Relaxed surfaces of CoNiGa3 (P3m1)

Miller indices refer to the conventional cell with roughly a = 4.0 Å, c = 4.9 Å. A slab's termination, or an adsorbate's site, needn't be the most stable one. Unless it was free, the lattice is the bulk crystal's, which may come from another functional.

A (10-10) slab (3 Co, 9 Ga and 3 Ni atoms), relaxed in RPBE with the first 5 atoms held:
15
Lattice="4.0958 0 0 0 4.9578 0 0 0 23.479" pbc="T T F"
Ga 2.048 0.059 10.557
Co 0 0.672 11.739
Ga 0 3.145 11.739
Ga 2.048 1.766 12.922
Ni 2.048 4.238 12.922
Ga 0 0.461 7.02
Ga 2.048 3.148 8.146
Co 2.048 0.674 8.171
Ga 0 1.79 9.446
Ni 0 4.247 9.372
Ga 0 0.064 14.058
Co 2.048 0.644 15.334
Ga 2.048 3.133 15.378
Ni 0 4.168 16.279
Ga 0 1.676 16.366

A (10-10) slab with H added as an adsorbate (6 Co, 18 Ga, 1 H and 6 Ni atoms), relaxed in RPBE with the first 20 atoms held:
31
Lattice="4.0958 4.9578 0 -4.0958 4.9578 0 0 0 23.479" pbc="T T F"
Ga 0 0.461 5.77
Ga 0 5.419 5.77
Ga -2.048 3.148 6.896
Ga 2.048 3.148 6.896
Co -2.048 5.632 6.921
Co 2.048 5.632 6.921
Ni 0 4.247 8.122
Ni 0 9.204 8.122
Ga 0 1.79 8.196
Ga 0 6.748 8.196
Ga -2.048 5.017 9.307
Ga 2.048 5.017 9.307
Co 0 0.672 10.489
Ga 0 3.145 10.489
Co 0 5.63 10.489
Ga 0 8.103 10.489
Ni -2.048 4.238 11.672
Ni 2.048 4.238 11.672
Ga -2.048 6.724 11.672
Ga 2.048 6.724 11.672
Ga -0.007 0.071 12.81
Ga 0.008 5.042 12.813
Ga 2.036 3.127 14.018
Co -2.056 5.622 14.074
Ga -2.086 3.161 14.161
Co 2.046 5.579 14.21
Ni -0.019 4.18 15.037
Ga 0.036 1.735 15.103
Ga -0.036 6.663 15.108
Ni -0.064 9.172 15.066
H 2.568 4.917 15.604

A (10-10) slab with H added as an adsorbate (6 Co, 18 Ga, 1 H and 6 Ni atoms), relaxed in RPBE with the first 20 atoms held:
31
Lattice="4.0958 4.9578 0 -4.0958 4.9578 0 0 0 23.479" pbc="T T F"
Ga 0 0.461 5.77
Ga 0 5.419 5.77
Ga -2.048 3.148 6.896
Ga 2.048 3.148 6.896
Co -2.048 5.632 6.921
Co 2.048 5.632 6.921
Ni 0 4.247 8.122
Ni 0 9.204 8.122
Ga 0 1.79 8.196
Ga 0 6.748 8.196
Ga -2.048 5.017 9.307
Ga 2.048 5.017 9.307
Co 0 0.672 10.489
Ga 0 3.145 10.489
Co 0 5.63 10.489
Ga 0 8.103 10.489
Ni -2.048 4.238 11.672
Ni 2.048 4.238 11.672
Ga -2.048 6.724 11.672
Ga 2.048 6.724 11.672
Ga -0.001 0.076 12.816
Ga 0.001 5.033 12.816
Ga 2.048 3.113 13.978
Co -2.048 5.618 14.095
Ga -2.048 3.173 14.199
Co 2.048 5.591 14.198
Ga 0.032 1.72 15.113
Ni 0.073 4.199 15.062
Ga -0.032 6.678 15.113
Ni -0.073 9.156 15.062
H 2.048 4.754 15.549

A (10-10) slab with H added as an adsorbate (6 Co, 18 Ga, 1 H and 6 Ni atoms), relaxed in RPBE with the first 20 atoms held:
31
Lattice="4.0958 4.9578 0 -4.0958 4.9578 0 0 0 23.479" pbc="T T F"
Ga 0 1.676 5.863
Ga 0 6.634 5.863
Ni 0 4.168 5.95
Ni 0 9.126 5.95
Ga -2.048 3.133 6.851
Ga 2.048 3.133 6.851
Co -2.048 5.602 6.894
Co 2.048 5.602 6.894
Ga 0 0.064 8.171
Ga 0 5.022 8.171
Ni -2.048 4.238 9.307
Ni 2.048 4.238 9.307
Ga -2.048 6.724 9.307
Ga 2.048 6.724 9.307
Co 0 0.672 10.489
Ga 0 3.145 10.489
Co 0 5.63 10.489
Ga 0 8.103 10.489
Ga -2.048 5.017 11.672
Ga 2.048 5.017 11.672
Ga -0.033 1.747 12.794
Ni -0.01 4.21 12.844
Ga 0.033 6.705 12.795
Ni 0.01 9.168 12.844
Ga 2.048 3.135 13.93
Ga -2.048 3.109 14.099
Co 2.048 5.599 14.077
Co -2.048 5.599 14.182
Ga -0.039 0.265 15.204
Ga 0.039 5.224 15.204
H -2.051 6.631 15.334

A (10-10) slab with S added as an adsorbate (6 Co, 18 Ga, 6 Ni and 1 S atoms), relaxed in RPBE with the first 20 atoms held:
31
Lattice="4.0958 4.9578 0 -4.0958 4.9578 0 0 0 23.479" pbc="T T F"
Ga 0 0.461 5.77
Ga 0 5.419 5.77
Ga -2.048 3.148 6.896
Ga 2.048 3.148 6.896
Co -2.048 5.632 6.921
Co 2.048 5.632 6.921
Ni 0 4.247 8.122
Ni 0 9.204 8.122
Ga 0 1.79 8.196
Ga 0 6.748 8.196
Ga -2.048 5.017 9.307
Ga 2.048 5.017 9.307
Co 0 0.672 10.489
Ga 0 3.145 10.489
Co 0 5.63 10.489
Ga 0 8.103 10.489
Ni -2.048 4.238 11.672
Ni 2.048 4.238 11.672
Ga -2.048 6.724 11.672
Ga 2.048 6.724 11.672
Ga -0.011 0.066 12.842
Ga 0.011 5.024 12.842
Ga 2.048 3.122 13.9
Co -2.048 5.595 14.079
Co 2.049 5.671 14.211
Ga -2.048 3.186 14.264
Ga 0.108 1.729 15.104
Ga -0.109 6.687 15.106
Ni 0.112 4.185 15.158
Ni -0.112 9.141 15.159
S 2.048 4.615 16.175

A (10-10) slab with S added as an adsorbate (6 Co, 18 Ga, 6 Ni and 1 S atoms), relaxed in RPBE with the first 20 atoms held:
31
Lattice="4.0958 4.9578 0 -4.0958 4.9578 0 0 0 23.479" pbc="T T F"
Ga 0 1.676 5.863
Ga 0 6.634 5.863
Ni 0 4.168 5.95
Ni 0 9.126 5.95
Ga -2.048 3.133 6.851
Ga 2.048 3.133 6.851
Co -2.048 5.602 6.894
Co 2.048 5.602 6.894
Ga 0 0.064 8.171
Ga 0 5.022 8.171
Ni -2.048 4.238 9.307
Ni 2.048 4.238 9.307
Ga -2.048 6.724 9.307
Ga 2.048 6.724 9.307
Co 0 0.672 10.489
Ga 0 3.145 10.489
Co 0 5.63 10.489
Ga 0 8.103 10.489
Ga -2.048 5.017 11.672
Ga 2.048 5.017 11.672
Ga -0.012 1.762 12.734
Ni -0.021 4.218 12.828
Ga 0.01 6.725 12.818
Ni 0.008 9.199 12.962
Ga -2.02 3.18 14.044
Co -2.046 5.656 14.023
Ga 2.054 3.125 14.071
Co 1.978 5.55 14.12
Ga -0.095 5.167 15.194
Ga 0.122 0.651 15.253
S 2.391 6.784 16.069
